Relaxed surfaces of Ru3Si (P4/mmm)

Miller indices refer to the conventional cell with roughly a = 2.8 Å, c = 6.6 Å. A slab's termination, or an adsorbate's site, needn't be the most stable one. Unless it was free, the lattice is the bulk crystal's, which may come from another functional.

A (102) slab (12 Ru and 4 Si atoms), relaxed in RPBE:
16
Lattice="2.8408 0 0 0 8.7629 0 0 0 21.1672" pbc="T T F"
Si 0 0.746 7.193
Ru 1.42 2.812 7.321
Ru 1.42 7.407 7.485
Ru 0 5.066 7.556
Ru 1.42 0.924 9.322
Si 0 7.633 9.408
Ru 0 3.189 9.494
Ru 1.42 5.586 9.695
Ru 1.42 7.809 11.472
Ru 0 1.443 11.673
Ru 1.42 3.708 11.845
Si 0 5.762 11.76
Ru 0 8.329 13.612
Ru 1.42 5.989 13.683
Ru 1.42 1.82 13.846
Si 0 3.887 13.974

A (102) slab with H2O added as an adsorbate (2 H, 1 O, 36 Ru and 12 Si atoms), relaxed in RPBE with the first 24 atoms held:
51
Lattice="8.5225 0 0 0 8.7629 0 0 0 21.1672" pbc="T T F"
Si 0 0.746 5.943
Si 2.841 0.746 5.943
Si 5.682 0.746 5.943
Ru 1.42 2.812 6.071
Ru 4.261 2.812 6.071
Ru 7.102 2.812 6.071
Ru 1.42 7.407 6.235
Ru 4.261 7.407 6.235
Ru 7.102 7.407 6.235
Ru 0 5.066 6.306
Ru 2.841 5.066 6.306
Ru 5.682 5.066 6.306
Ru 1.42 0.924 8.072
Ru 4.261 0.924 8.072
Ru 7.102 0.924 8.072
Ru 0 3.189 8.244
Ru 2.841 3.189 8.244
Ru 5.682 3.189 8.244
Si 0 7.633 8.158
Si 2.841 7.633 8.158
Si 5.682 7.633 8.158
Ru 1.42 5.586 8.445
Ru 4.261 5.586 8.445
Ru 7.102 5.586 8.445
Ru 1.414 7.808 10.231
Ru 4.262 7.796 10.223
Ru 7.108 7.808 10.23
Ru 0 1.427 10.424
Ru 2.831 1.441 10.409
Ru 5.692 1.441 10.41
Si 0 5.761 10.513
Si 2.836 5.752 10.505
Si 5.686 5.752 10.505
Ru 1.418 3.696 10.59
Ru 4.261 3.702 10.587
Ru 7.104 3.695 10.59
Ru 1.432 5.961 12.429
Ru 4.261 5.98 12.424
Ru 7.091 5.961 12.428
Ru 0.001 8.318 12.417
Ru 2.865 8.328 12.35
Ru 5.656 8.327 12.35
Ru 1.44 1.834 12.584
Ru 4.26 1.807 12.586
Ru 7.084 1.835 12.585
Si 0 3.889 12.719
Si 2.851 3.879 12.734
Si 5.671 3.879 12.733
O 0.002 8.251 14.834
H 7.815 7.595 14.981
H 0.832 7.756 14.978

A (102) slab with NH3 added as an adsorbate (3 H, 1 N, 36 Ru and 12 Si atoms), relaxed in RPBE with the first 24 atoms held:
52
Lattice="8.5225 0 0 0 8.7629 0 0 0 21.1672" pbc="T T F"
Si 0 0.746 5.943
Si 2.841 0.746 5.943
Si 5.682 0.746 5.943
Ru 1.42 2.812 6.071
Ru 4.261 2.812 6.071
Ru 7.102 2.812 6.071
Ru 1.42 7.407 6.235
Ru 4.261 7.407 6.235
Ru 7.102 7.407 6.235
Ru 0 5.066 6.306
Ru 2.841 5.066 6.306
Ru 5.682 5.066 6.306
Ru 1.42 0.924 8.072
Ru 4.261 0.924 8.072
Ru 7.102 0.924 8.072
Ru 0 3.189 8.244
Ru 2.841 3.189 8.244
Ru 5.682 3.189 8.244
Si 0 7.633 8.158
Si 2.841 7.633 8.158
Si 5.682 7.633 8.158
Ru 1.42 5.586 8.445
Ru 4.261 5.586 8.445
Ru 7.102 5.586 8.445
Ru 1.413 7.81 10.23
Ru 4.261 7.796 10.227
Ru 7.109 7.81 10.23
Ru 0 1.422 10.416
Ru 2.828 1.442 10.405
Ru 5.694 1.442 10.405
Si 0 5.768 10.516
Si 2.834 5.753 10.504
Si 5.689 5.753 10.504
Ru 1.417 3.696 10.589
Ru 4.261 3.703 10.584
Ru 7.106 3.696 10.589
Ru 1.434 5.952 12.43
Ru 4.261 5.981 12.42
Ru 7.089 5.952 12.43
Ru 2.869 8.33 12.351
Ru 5.654 8.33 12.351
Ru 0 8.303 12.459
Ru 1.438 1.84 12.579
Ru 4.261 1.806 12.583
Ru 7.085 1.84 12.579
Si 0 3.887 12.723
Si 2.85 3.876 12.734
Si 5.672 3.876 12.734
N 0 8.201 14.707
H 0 7.228 15.019
H 0.831 8.664 15.082
H 7.691 8.664 15.082
